Relaxed structures from a DFT study of an O vacancy near the interface of amorphous Al2O3 on amorphous InGa3Zn2O8

They can include metastable forms and reference structures, such as a clean host or a free molecule. Learned potentials proposed many of the starting structures, and made any amorphous part.

A reaction's end (Al52Ga30HIn10O157Zn20, charge +1), relaxed in HSE06:
270
Lattice="11 0 0 0 11 0 0 0 25.3497" pbc="T T T"
O 7.737 9.491 0.084
Ga 8.368 3.975 0.231
O 0.289 9.989 0.158
Zn 7.037 0.298 0.415
In 2.484 3.901 0.457
Ga 9.507 9.396 0.59
Zn 3.583 0.698 0.657
Ga 5.532 5.225 0.942
O 3.68 5.543 1.038
O 5.981 7.222 1.038
Ga 3.146 7.329 1.051
O 5.713 3.155 1.169
O 8.937 5.558 1.192
O 1.315 7.761 1.196
In 10.956 6.141 1.298
O 8.947 2.925 1.622
O 0.26 0.92 1.737
O 2.957 2.288 1.692
O 3.243 10.1 1.674
Zn 10.877 2.825 1.781
Zn 1.365 9.909 1.878
O 6.231 0.355 2.145
O 9.026 10.274 2.175
O 0.823 4.423 2.332
Ga 6.013 2.102 2.602
O 3.893 7.811 2.689
O 5.939 5.369 2.78
Zn 8.775 6.521 2.962
Ga 5.617 7.184 3.006
Ga 10.249 0.244 3.211
Zn 8.511 3.753 3.259
Ga 3.818 9.843 3.398
In 7.282 10.115 3.433
Ga 2.823 1.979 3.479
O 7.325 7.918 3.51
O 0.347 9.705 3.567
O 7.292 2.361 3.899
O 4.655 2.458 3.89
O 1.092 6.688 3.868
Ga 10.642 7.873 3.874
Zn 4.822 4.504 4.008
O 2.764 0.282 4.056
Ga 1.329 4.805 4.09
O 10.056 1.776 4.269
O 5.431 9.783 4.279
O 8.621 5.21 4.397
Zn 2.904 7.103 4.36
H 7.236 7.763 4.465
O 1.781 2.94 4.593
O 3.166 5.167 4.737
O 8.691 10.656 4.878
O 5.204 7.211 4.988
O 3.029 8.902 5.001
Zn 1.559 10.188 5.089
Ga 8.358 1.515 5.202
Ga 5.491 2.365 5.6
O 5.939 4.162 5.673
O 10.206 8.016 5.683
Zn 10.762 2.891 5.83
O 0.567 4.693 5.823
Ga 4.714 8.847 5.888
O 6.711 1.102 6.108
In 7.824 4.899 6.332
Zn 4.857 5.913 6.35
O 8.819 2.817 6.497
In 2.48 3.859 6.546
Zn 10.81 6.31 6.638
O 4.04 2.38 6.745
In 9.204 9.543 6.679
O 0.641 10.281 6.731
O 4.643 10.425 6.934
O 7.163 9.114 7.133
Ga 6.411 10.771 7.415
O 0.993 2.482 7.457
O 9.246 5.707 7.507
O 6.351 6.03 7.585
O 1.377 7.031 7.569
Zn 1.557 0.628 7.728
O 3.725 5.079 7.707
O 4.311 8.023 7.682
Ga 0.906 8.735 7.819
O 8.826 0.205 8.06
Ga 4.477 1.89 8.455
In 8.077 2.191 8.478
O 10.165 8.899 8.53
Ga 3.929 9.756 8.58
O 6.162 1.154 8.693
Zn 2.985 6.712 8.688
In 6.249 7.794 8.742
O 3.191 0.682 8.858
O 7.146 3.995 8.922
Ga 5.449 4.819 8.867
O 2.142 9.432 8.941
Ga 0.39 2.733 9.23
Zn 8.843 5.132 9.281
O 9.662 3.203 9.533
O 5.564 9.69 9.542
O 4.52 3.279 9.645
O 0.283 0.847 9.671
O 1.645 3.949 9.828
Ga 9.628 10.893 9.755
O 4.892 6.292 9.899
O 7.846 7.23 9.943
Ga 9.549 7.893 9.947
Zn 1.965 0.017 10.335
O 10.199 6.251 10.344
O 8.255 0.991 10.538
Zn 6.323 0.237 10.563
O 2.319 6.902 10.738
Ga 3.115 3.333 10.82
O 9.777 9.465 11.012
In 0.846 5.42 11.184
O 3.005 9.825 11.386
O 2.448 1.758 11.522
In 9.144 2.582 11.664
Ga 4.313 6.419 11.684
Zn 7.747 6.315 11.752
O 5.34 1.042 12.045
O 10.987 3.548 11.978
O 3.537 4.671 12.027
Ga 2.217 8.332 11.982
O 8.206 4.467 12.133
O 5.989 6.967 12.344
Zn 3.689 0.196 12.55
O 10.304 1.121 12.848
Ga 1.088 1.581 12.823
Ga 9.819 9.084 12.861
O 3.481 7.483 13.05
O 8.443 7.847 12.961
O 0.615 8.325 13.006
O 0.652 5.645 13.292
Ga 6.185 1.888 13.402
O 1.978 0.109 13.535
Ga 6.675 8.258 13.511
O 8.03 2.132 13.607
O 5.993 3.695 13.676
Al 0.052 4.064 13.69
Al 7.824 4.105 13.827
Zn 4.128 4.202 13.769
O 6.536 10.052 13.775
O 1.281 2.874 14.088
Al 0.712 7.056 14.287
O 9.704 10.037 14.43
Ga 9.448 0.963 14.586
O 9.546 4.056 14.602
O 7.499 5.62 14.793
Al 3.737 7.516 14.868
O 5.513 1.385 15.105
O 4.21 5.726 15.055
O 5.778 7.631 15.095
O 3.365 9.329 15.107
Al 2.011 10.504 15.16
O 2.085 6.799 15.303
O 10.33 7.298 15.316
Al 6.475 10.866 15.305
O 3.303 3.454 15.502
Al 5.887 5.809 15.634
Al 8.773 6.514 15.732
O 8.066 0.402 15.9
O 10.542 1.927 15.903
Al 1.456 2.536 15.857
Al 2.568 5.14 15.904
Al 9.964 9.011 15.929
O 0.684 9.683 16.048
O 2.299 0.984 16.06
O 0.868 4.298 16.147
O 8.29 8.236 16.103
Al 4.808 2.724 16.158
Al 9.866 3.598 16.403
O 5.851 4.144 16.485
O 5.756 9.836 16.516
Al 6.611 8.243 16.725
Al 4.088 9.4 16.732
O 9.029 5.21 16.941
O 8.152 2.902 16.962
O 4.088 7.687 17.006
O 6.724 6.402 17.181
Al 7.367 4.444 17.368
Al 8.045 1.24 17.465
O 2.698 5.338 17.644
O 4.376 1.973 17.655
O 2.939 10.227 17.662
O 1.606 2.551 17.821
Al 1.181 9.647 17.778
Al 2.748 1.057 17.918
O 10.259 9.135 18.12
O 10.368 3.49 18.238
Al 1.234 4.373 18.228
Al 2.937 7.015 18.155
O 1.472 7.986 18.244
O 6.611 0.663 18.329
O 9.428 0.833 18.493
O 6.899 8.576 18.455
O 0.955 0.218 18.615
Al 10.994 1.829 18.564
O 0.184 5.765 18.595
Al 7.318 6.877 18.923
Al 9.536 5.095 18.962
Al 10.819 7.467 18.951
O 7.561 4.824 19.094
O 9.059 6.899 19.091
Al 5.206 1.607 19.202
Al 9.526 10.264 19.344
Al 6.453 10.116 19.354
O 3.478 0.974 19.663
O 4.818 9.396 19.695
O 3.546 6.857 19.788
O 1.944 4.286 20.038
O 5.992 2.985 20.136
O 6.06 6.519 20.138
O 8.02 10.068 20.224
O 0.531 1.907 20.282
Al 1.044 0.163 20.488
Al 6.219 4.766 20.527
O 5.804 0.529 20.623
O 2.183 9.761 20.621
O 9.828 4.754 20.702
O 0.248 7.528 20.674
Al 4.972 7.882 20.678
Al 3.84 10.523 20.654
Al 2.992 5.53 20.788
O 10.495 10.346 20.784
Al 1.366 3.089 21.212
Al 6.614 1.897 21.468
O 4.435 4.71 21.454
Al 0.108 5.862 21.526
Al 1.787 8.154 21.531
O 6.257 8.658 21.743
O 1.858 6.267 21.913
O 3.648 8.157 21.942
Al 7.667 9.605 21.894
O 8.295 2.39 21.975
O 7.239 4.924 22.056
O 2.746 2.479 22.213
Al 8.925 4.232 22.153
O 1.068 0.396 22.297
O 0.482 4.003 22.401
O 3.967 10.951 22.462
Al 10.686 10.196 22.584
Al 4.165 3.435 22.655
O 9.154 9.098 22.728
O 5.662 2.513 22.833
O 9.909 6.083 22.816
O 7.166 0.117 22.866
Al 2.545 0.871 23.013
O 0.837 8.809 23.035
Al 5.43 10.755 23.449
Al 8.481 1.398 23.457
Al 6.639 5.795 23.476
Al 9.307 7.513 23.537
Al 4.206 7.939 23.56
O 5.118 6.5 23.776
O 9.98 0.516 23.878
O 9.302 3.831 23.947
O 7.653 7.139 24.018
Al 0.07 4.041 24.073
O 5.346 9.163 24.247
O 4.056 3.494 24.42
O 2.155 0.682 24.68
Al 5.736 2.641 24.727
O 2.855 8.036 24.691
O 7.537 1.987 24.83
Al 1.043 8.426 24.777
O 5.205 0.841 24.863
O 6.687 4.606 24.851
O 0.955 5.221 25.028
Al 6.604 8.166 25.038
O 0.515 2.672 25.12
O 10.2 7.832 25.058
Al 0.432 0.85 25.181
